Relaxed surfaces of AgAl4O7 (C2/m)

Miller indices refer to the conventional cell with roughly a = 30.8 Å, b = 2.9 Å, c = 5.6 Å, beta = 99.2°. A slab's termination, or an adsorbate's site, needn't be the most stable one. Unless it was free, the lattice is the bulk crystal's, which may come from another functional.

A (100) slab (2 Ag, 8 Al and 14 O atoms), relaxed in r2SCAN with the first 7 atoms held:
24
Lattice="2.9189 0 0 0 5.6219 0 0 0 27.7521" pbc="T T F"
Al 1.459 4.387 11.849
O 0 4.406 12.832
O 0 1.533 12.962
Al 1.459 1.568 13.937
O 1.459 3.124 14.746
Al 0 4.299 14.699
O 1.459 0.034 14.87
O 0 5.288 7.215
Ag 1.459 0.616 8.182
Ag 0 3.552 8.326
O 0 1.639 9.099
O 1.459 0.297 10.955
O 1.459 2.833 10.985
Al 0 1.559 11.094
O 0 4.474 16.626
O 0 1.363 16.748
Al 1.459 0.196 16.822
Al 0 2.928 17.517
O 1.459 2.966 18.477
O 1.459 0.101 18.709
Al 0 0.119 19.716
Al 1.459 2.941 20.295
O 0 1.714 20.524
O 0 4.159 20.549

A (11-2) slab (12 Ag, 48 Al and 84 O atoms), relaxed in r2SCAN with the first 53 atoms held:
144
Lattice="8.1046 0 0 -2.7656 15.2188 0 0 0 26.8916" pbc="T T F"
Al -0.582 3.406 11.244
Al 3.465 5.491 11.344
Ag 3.084 14.912 11.424
Al 5.468 9.114 11.503
Al 1.411 11.2 11.603
O 4.338 2.509 12.101
O 2.481 0.607 12.18
Al 2.409 2.607 12.207
O 0.48 2.451 12.3
O 6.485 4.335 12.319
O 2.39 4.467 12.281
Al 6.411 6.204 12.336
O 0.299 6.376 12.31
O 2.286 8.262 12.365
Ag -2.02 14.861 12.435
O 4.545 6.242 12.504
Al 0.42 8.3 12.533
O 6.532 8.127 12.559
O 4.441 10.036 12.588
O 0.346 10.168 12.551
O -1.754 12.053 12.569
Al 4.422 11.896 12.662
O 4.35 13.896 12.689
O 2.493 11.995 12.768
Al 5.42 3.303 13.266
Al 1.363 5.389 13.366
Ag 0.982 14.81 13.446
Al 3.366 9.012 13.525
Al -0.692 11.098 13.625
O 2.236 2.406 14.123
O 0.378 0.505 14.203
Al 0.307 2.505 14.23
O 6.483 2.349 14.323
O 4.382 4.233 14.341
O 0.288 4.365 14.303
O 6.301 6.274 14.332
Al 4.308 6.101 14.358
O 0.184 8.159 14.387
O 2.442 6.14 14.527
Ag 3.983 14.759 14.457
O 4.43 8.025 14.582
Al 6.423 8.198 14.556
O 2.339 9.934 14.611
O -1.756 10.066 14.573
O 4.248 11.951 14.591
Al 2.319 11.794 14.684
O 2.248 13.794 14.711
O 0.391 11.893 14.791
Al 3.318 3.201 15.289
Al -0.74 5.287 15.388
Al 1.264 8.91 15.548
Ag -1.121 14.708 15.468
Al 5.31 10.996 15.647
O 6.987 0.479 8
O 0.15 3.04 8.1
O 6.256 5.1 8.053
O 2.613 4.522 8.182
O 4.988 2.771 8.325
Al -0.218 4.765 8.347
O 4.26 6.346 8.301
O 4.364 10.472 8.346
Al 4.481 4.488 8.422
O 0.163 10.574 8.398
Ag -2.467 14.164 8.444
Ag 2.823 14.217 8.357
Al 6.658 2.092 8.515
O 0.626 6.29 8.453
Al 2.468 6.45 8.527
O 6.194 8.299 8.482
O 2.652 8.238 8.579
Al 4.38 8.811 8.637
O 0.441 14.114 8.552
O 2.237 12.339 8.753
O -1.459 12.411 8.823
Al 5.899 6.635 8.929
Al 0.415 12.257 8.899
Al 1.675 3.363 9.129
Al -0.631 9.349 9.308
Al 3.503 11.356 9.519
O 4.616 0.664 10.096
O 0.417 4.424 10.12
O 4.389 4.446 10.223
O 6.51 2.409 10.263
O 2.575 2.465 10.263
Al 4.555 2.523 10.29
Ag 0.112 14.993 10.302
Al 0.43 6.416 10.398
O 2.313 6.45 10.385
O 4.346 8.323 10.413
O 6.691 6.362 10.471
O 0.486 8.288 10.451
Al 2.452 8.478 10.473
O -1.626 10.155 10.532
O 2.415 10.294 10.492
O -1.675 14.089 10.626
Al -1.655 12.06 10.694
O 0.266 12.192 10.716
O 4.555 12.086 10.764
O 4.478 2.234 16.21
O 0.191 2.37 16.159
Al 6.408 2.378 16.211
O 6.455 0.35 16.253
O 2.294 4.14 16.372
O 6.369 4.3 16.409
Al 2.429 5.942 16.375
O 4.286 6.151 16.352
O 6.134 8.023 16.381
O 2.44 7.95 16.528
Al 4.326 8.124 16.47
O -1.776 12.086 16.542
O 0.281 6.207 16.593
Al 0.145 12.099 16.606
Ag 1.905 14.712 16.554
O 4.275 9.969 16.664
O 1.984 11.677 16.697
O 0.166 13.865 16.82
O 0.187 9.268 16.897
Al 1.255 3.085 17.415
Al -0.588 7.647 17.389
Al 5.29 5.12 17.553
Al 3.12 10.8 17.769
Al 4.388 2.198 18.037
O 6.251 2.054 18.067
O 2.562 2.115 18.159
O 2.44 6.071 18.211
Al -2.112 12.347 18.286
O 4.407 0.234 18.434
Ag 7.394 0.375 18.433
O 6.278 6.427 18.436
Al 2.291 7.9 18.401
O -0.363 11.624 18.439
O 4.576 3.892 18.518
Al 0.748 5.677 18.451
O 4.059 8.136 18.533
Ag 2.001 0.226 18.599
O 0.437 4.044 18.601
Al 0.155 9.952 18.564
O 4.274 11.851 18.606
O 0.566 7.441 18.83
O 1.969 9.741 18.751
Ag 2.904 13.601 18.931
O -2.167 13.973 18.909
Al 5.628 7.913 19.064
O -1.315 9.125 19.133

A (40-1) slab (12 Ag, 48 Al and 84 O atoms), relaxed in r2SCAN with the first 54 atoms held:
144
Lattice="5.8377 0 0 1.4594 17.5492 0 0 0 29.0074" pbc="T T F"
Al 1.459 2.646 11.757
Al 4.378 2.646 11.757
Ag 1.459 13.334 12.069
Ag 4.378 13.334 12.069
Al 2.919 6.473 12.381
Al 5.838 6.473 12.381
O 1.459 7.335 12.839
O 4.378 7.335 12.839
O 2.919 9.697 12.773
O 5.838 9.697 12.773
Al 2.919 16.985 13.141
Al 5.838 16.985 13.141
O 2.919 4.995 13.325
O 5.838 4.995 13.325
O 2.919 0.297 13.616
O 5.838 0.297 13.616
O 1.459 2.687 13.551
O 4.378 2.687 13.551
Al 1.459 8.933 13.794
Al 4.378 8.933 13.794
O 1.459 13.245 14.126
O 4.378 13.245 14.126
O 2.919 15.467 14.066
O 5.838 15.467 14.066
Al 1.459 4.448 14.366
Al 4.378 4.448 14.366
Ag 2.919 11.929 14.504
Ag 5.838 11.929 14.504
Al 2.919 1.86 14.642
Al 5.838 1.86 14.642
O 2.919 8.391 14.941
O 5.838 8.391 14.941
O 1.459 10.613 14.882
O 4.378 10.613 14.882
Al 1.459 14.925 15.214
Al 4.378 14.925 15.214
O 1.459 6.012 15.392
O 4.378 6.012 15.392
O 2.919 3.621 15.456
O 5.838 3.621 15.456
O 1.459 1.314 15.682
O 4.378 1.314 15.682
Al 2.919 6.872 15.866
Al 5.838 6.872 15.866
O 2.919 14.161 16.234
O 5.838 14.161 16.234
O 1.459 16.523 16.169
O 4.378 16.523 16.169
Al 2.919 17.385 16.626
Al 5.838 17.385 16.626
Ag 1.459 10.524 16.938
Ag 4.378 10.524 16.938
Al 2.919 3.663 17.25
Al 5.838 3.663 17.25
Ag 1.459 13.173 6.225
O 1.459 10.371 7.573
O 4.378 10.407 7.597
O 2.863 12.727 7.913
O 5.894 12.727 7.913
Al 2.918 9.699 8.194
Al 5.839 9.699 8.194
O 2.919 3.209 8.323
O 5.838 3.208 8.323
O 2.922 8.015 8.56
O 5.835 8.015 8.56
Al 4.378 12.077 8.561
O 1.459 5.618 8.659
O 4.378 5.618 8.657
Al 1.459 11.967 8.801
Al 1.46 2.516 8.925
Al 4.378 2.516 8.925
O 1.46 16.117 9.168
O 4.378 16.114 9.164
O 1.46 0.842 9.354
O 4.378 0.842 9.354
Al 2.919 4.841 9.39
Al 5.837 4.841 9.39
Al 1.459 7.241 9.445
Al 4.378 7.239 9.447
Ag 2.919 14.818 9.536
Ag 5.838 14.818 9.536
O 2.881 10.883 9.72
O 5.876 10.883 9.72
O 1.46 13.449 10.041
O 4.378 13.434 9.992
Al 2.919 0.113 10.35
Al 5.838 0.114 10.351
O 1.459 3.796 10.396
O 4.378 3.795 10.395
O 2.922 6.367 10.612
O 5.835 6.367 10.612
O 1.459 8.757 10.587
O 4.378 8.785 10.57
Al 2.914 9.615 11.017
Al 5.843 9.615 11.017
O 2.919 1.772 11.362
O 5.838 1.772 11.362
O 2.919 16.93 11.387
O 5.837 16.93 11.387
O 1.459 4.536 17.646
O 4.378 4.537 17.646
O 2.919 6.928 17.621
O 5.838 6.928 17.621
Al 2.924 14.242 17.99
Al 5.833 14.242 17.99
O 1.459 15.072 18.437
O 4.378 15.101 18.421
O 2.916 17.491 18.395
O 5.841 17.491 18.395
O 2.919 2.513 18.612
O 5.838 2.513 18.612
Al 1.459 6.195 18.657
Al 4.378 6.195 18.657
O 1.459 10.424 19.015
O 4.378 10.409 18.967
O 2.957 12.974 19.287
O 5.799 12.974 19.287
Ag 2.919 9.04 19.472
Ag 5.838 9.04 19.472
Al 1.459 1.467 19.617
Al 4.379 1.467 19.617
Al 1.459 16.618 19.56
Al 4.378 16.617 19.563
O 2.919 5.466 19.653
O 5.838 5.466 19.653
O 1.459 7.743 19.843
O 4.378 7.741 19.84
Al 2.919 3.792 20.082
Al 5.838 3.792 20.083
Al 4.378 11.89 20.207
O 2.919 0.69 20.349
O 5.838 0.691 20.35
Al 1.459 11.781 20.446
O 2.916 15.843 20.448
O 5.841 15.843 20.448
O 1.459 3.1 20.684
O 4.378 3.1 20.684
Al 2.92 14.159 20.814
Al 5.837 14.159 20.814
O 2.975 11.131 21.094
O 5.782 11.131 21.094
O 1.459 13.45 21.411
O 4.378 13.487 21.435
Ag 4.378 10.685 22.783

A (11-1) slab (8 Ag, 32 Al and 56 O atoms), relaxed in r2SCAN:
96
Lattice="6.3345 0 0 -2.866 15.2002 0 0 0 25.4315" pbc="T T F"
O 2.721 3.144 7.293
O 0.802 1.169 7.652
O -0.216 4.249 7.816
O 0.769 8.936 7.877
Al 1.118 2.927 8.003
Al 4.261 3.588 8.032
O 4.23 10.168 8.29
Ag 5.592 0.185 8.5
Al 2.295 9.528 8.543
O -1.255 6.845 8.558
Al -0.851 8.69 8.572
Ag 2.341 0.171 8.675
O 4.931 2.256 8.943
Al -0.014 5.622 9.057
O 3.466 4.707 9.192
O 3.074 12.678 9.156
Al 3.358 6.51 9.378
O 3.161 8.282 9.394
Al -1.957 11.523 9.537
O 1.156 14.395 9.505
O 1.487 10.586 9.736
O 1.243 2.933 9.813
O 1.503 6.296 9.754
Al 1.434 12.447 9.891
O -0.434 12.306 10.176
O -0.703 8.769 10.364
Al 2.662 3.753 10.517
O -0.619 4.736 10.492
Al 5.766 2.824 10.614
O 5.936 0.922 10.715
Al 0.732 9.56 11.003
O 3.787 10.593 10.986
Al 3.89 8.723 11.114
O 3.766 6.694 11.175
O 3.961 2.839 11.299
Ag 4.302 0.074 11.36
Ag -1.754 15.077 11.432
Al 1.844 6.553 11.727
O 1.764 12.522 11.671
O 1.983 4.703 11.846
Al 5.127 5.712 11.829
O 1.994 8.503 11.756
O -0.082 14.298 12.243
O 0.033 10.507 12.298
Al 3.15 11.58 12.294
Al -0.014 12.343 12.317
O -0.119 2.894 12.471
O 0.16 6.579 12.49
O 4.263 8.728 12.942
O -1.793 12.413 12.961
Al 4.437 2.963 13.115
Al 1.273 3.727 13.138
O 4.39 4.8 13.133
O 4.505 1.009 13.188
Al -0.703 9.595 13.602
O 2.44 10.604 13.585
O 2.429 6.804 13.675
Al 2.579 8.754 13.704
O 2.659 2.784 13.76
Ag 6.177 0.23 14
Ag 2.987 0.032 14.072
O 0.462 12.468 14.133
Al 0.533 6.584 14.318
O 0.657 8.613 14.257
O 0.636 4.713 14.445
Al 3.691 5.747 14.429
O -1.513 14.385 14.716
Al -1.343 12.483 14.818
O -1.292 10.57 14.939
Al 1.761 11.554 14.914
O -1.209 6.538 15.067
O 4.857 3.001 15.256
Al 2.989 2.859 15.541
O 3.18 12.374 15.619
O 2.936 4.721 15.696
O 2.92 9.01 15.677
O 3.267 0.912 15.927
Al 0.046 3.784 15.894
O 1.262 7.025 16.037
Al 1.065 8.797 16.054
O 0.957 10.6 16.239
O 1.349 2.629 16.275
Al 4.437 9.685 16.374
O -0.508 13.051 16.489
Ag 2.082 15.135 16.756
Al 2.128 5.779 16.888
Al -1.06 6.617 16.86
O -0.657 8.461 16.874
Ag -1.169 15.122 16.932
O 0.193 5.139 17.141
Al 0.162 11.719 17.4
Al 3.305 12.38 17.429
O 3.654 6.37 17.555
O -1.695 11.058 17.615
O 3.621 14.138 17.779
O 1.702 12.163 18.139

A (311) slab (10 Ag, 40 Al and 70 O atoms), relaxed in r2SCAN:
120
Lattice="6.3345 0 0 -0.176 16.0084 0 0 0 25.6599" pbc="T T F"
O 1.719 3.28 7.242
O 1.113 9.456 7.201
O 4.341 15.23 7.238
O 5.461 7.309 7.264
O 3.732 5.253 7.376
O 6.306 0.892 7.55
O 3.086 11.437 7.472
Ag 2.815 13.976 7.539
Ag 0.066 14.772 7.585
Al 5.072 4.305 7.847
Al 0.588 7.963 7.94
Al 4.357 10.388 7.896
Al 1.982 4.862 7.963
Al 3.905 7.05 8.034
Al 1.363 1.844 8.134
Al 1.388 10.967 8.06
Al 4.566 0.829 8.178
O 1.989 6.762 8.157
O 1.082 12.924 8.156
O 4.476 2.781 8.464
O 3.689 8.9 8.507
O 2.743 0.791 8.586
O 0.17 4.813 8.624
O 5.841 10.861 8.614
O 0.668 2.329 9.749
O 0.044 8.353 9.655
O 2.451 4.472 9.769
O 4.214 6.497 9.761
O 1.761 10.499 9.812
O 2.912 14.355 9.77
O 4.904 0.316 9.881
Al 3.775 3.247 10.07
Al 3.083 9.35 10.125
Ag 1.333 13.248 10.211
Al 0.54 4.077 10.328
Ag 4.523 13.187 10.277
Al -0.042 10.099 10.357
Al 3.091 0.161 10.457
Al 2.586 6.231 10.577
Al 5.695 7.039 10.59
Al -0.002 0.982 10.675
O 6.154 12.047 10.853
O 3.057 1.978 11.01
O 5.141 3.869 10.99
O 0.705 5.883 11
O 2.396 8.004 11.003
O 4.5 9.93 11.01
O 1.143 15.904 11.076
O 5.648 1.496 12.221
O 1.053 3.639 12.199
O 2.933 5.611 12.236
O 5.021 7.502 12.16
O 0.406 9.63 12.152
O 1.649 13.503 12.219
O 3.371 15.561 12.224
Al 2.39 2.485 12.549
Al 1.759 8.56 12.562
Al 5.513 3.261 12.732
Al 4.951 9.297 12.776
Ag 0.106 12.349 12.83
Ag 3.273 12.349 12.83
Al 1.209 5.429 12.928
Al 1.595 15.402 12.884
Al 4.964 0.131 13.098
Al 4.333 6.205 13.111
O 3.789 3.08 13.424
O 1.074 7.194 13.439
O 3.175 9.138 13.436
O 4.898 11.196 13.441
O 1.701 1.189 13.5
O 5.67 5.052 13.46
O 6.141 15.069 13.508
O 3.666 6.713 14.65
O 5.404 8.795 14.584
O 2.047 14.768 14.65
O 4.327 0.686 14.657
O 6.018 2.807 14.66
O 1.581 4.822 14.67
O 0.393 12.652 14.807
Al 0.39 7.708 14.985
Al 1.027 1.651 15.07
Al 4.137 2.459 15.083
Al 3.631 8.53 15.203
Al 6.182 4.614 15.332
Al 0.254 14.6 15.303
Ag 2.024 11.511 15.383
Ag 5.213 11.451 15.448
Al 3.463 15.349 15.535
Al 2.948 5.444 15.59
O 1.819 8.375 15.779
O 4.785 14.2 15.848
O 2.508 2.193 15.899
O 4.271 4.218 15.891
O 6.054 6.362 15.911
O 3.635 10.344 15.89
O 0.344 0.337 16.005
O 0.218 3.877 17.035
O 0.705 13.838 17.046
O 3.98 7.9 17.073
O 2.247 5.91 17.196
O 2.858 15.798 17.153
O 4.733 1.928 17.503
Al 5.36 6.846 17.526
Al 2.156 7.861 17.482
O 5.465 11.775 17.503
Al 2.817 1.64 17.626
Al 5.158 13.732 17.6
Al 6.135 0.728 17.719
Al 4.741 3.829 17.697
Al 1.651 4.385 17.813
Al 2.189 14.311 17.764
O 0.416 7.798 18.11
Ag 0.146 9.927 18.075
Ag 3.732 10.723 18.121
O 3.46 13.262 18.188
O 2.99 3.437 18.284
O 1.262 1.381 18.396
O 5.004 5.41 18.418
O 2.206 9.469 18.422
O 5.434 15.243 18.459

A (40-1) slab (6 Ag, 24 Al and 42 O atoms), relaxed in r2SCAN with the first 26 atoms held:
72
Lattice="2.9189 0 0 1.4594 17.5492 0 0 0 28.6955" pbc="T T F"
Al 1.459 2.646 11.757
Ag 1.459 13.334 12.069
Al 2.919 6.473 12.381
O 1.459 7.335 12.839
O 2.919 9.697 12.773
Al 2.919 16.985 13.141
O 2.919 4.995 13.325
O 2.919 0.297 13.616
O 1.459 2.687 13.551
Al 1.459 8.933 13.794
O 1.459 13.245 14.126
O 2.919 15.467 14.066
Al 1.459 4.448 14.366
Ag 2.919 11.929 14.504
Al 2.919 1.86 14.642
O 2.919 8.391 14.941
O 1.459 10.613 14.882
Al 1.459 14.925 15.214
O 1.459 6.012 15.392
O 2.919 3.621 15.456
O 1.459 1.314 15.682
Al 2.919 6.872 15.866
O 2.919 14.161 16.234
O 1.459 16.523 16.169
Al 2.919 17.385 16.626
Ag 1.459 10.524 16.938
Ag 1.459 17.48 7.355
O 1.459 10.411 7.571
O 2.919 12.797 7.983
Al 2.919 9.732 8.187
O 2.919 3.237 8.31
O 2.919 8.032 8.547
O 1.459 5.643 8.647
Al 1.459 12.043 8.627
Al 1.459 2.609 8.967
O 1.459 16.173 9.126
O 1.459 0.876 9.241
Al 2.919 4.916 9.395
Al 1.459 7.29 9.431
Ag 2.919 14.763 9.465
O 2.919 10.856 9.712
O 1.459 13.423 10.04
Al 2.919 0.084 10.377
O 1.459 3.81 10.404
O 2.919 6.359 10.609
O 1.459 8.753 10.591
Al 2.919 9.621 11.016
O 2.919 1.776 11.288
O 2.919 16.983 11.367
Al 2.919 3.769 17.257
O 1.459 4.632 17.621
O 2.919 6.984 17.619
Al 2.919 14.273 17.995
O 1.459 15.133 18.413
O 2.919 17.53 18.384
O 2.919 2.592 18.598
Al 1.459 6.261 18.675
O 1.459 10.438 18.976
O 2.919 13.015 19.279
Ag 2.919 9.089 19.533
Al 1.459 1.515 19.598
O 2.919 5.506 19.646
Al 1.459 16.649 19.562
O 1.459 7.779 19.869
Al 2.919 3.838 20.102
O 2.919 0.736 20.323
Al 1.459 11.866 20.326
O 2.919 15.871 20.443
O 1.459 3.136 20.683
Al 2.919 14.183 20.819
O 2.919 11.092 20.993
O 1.459 13.471 21.403
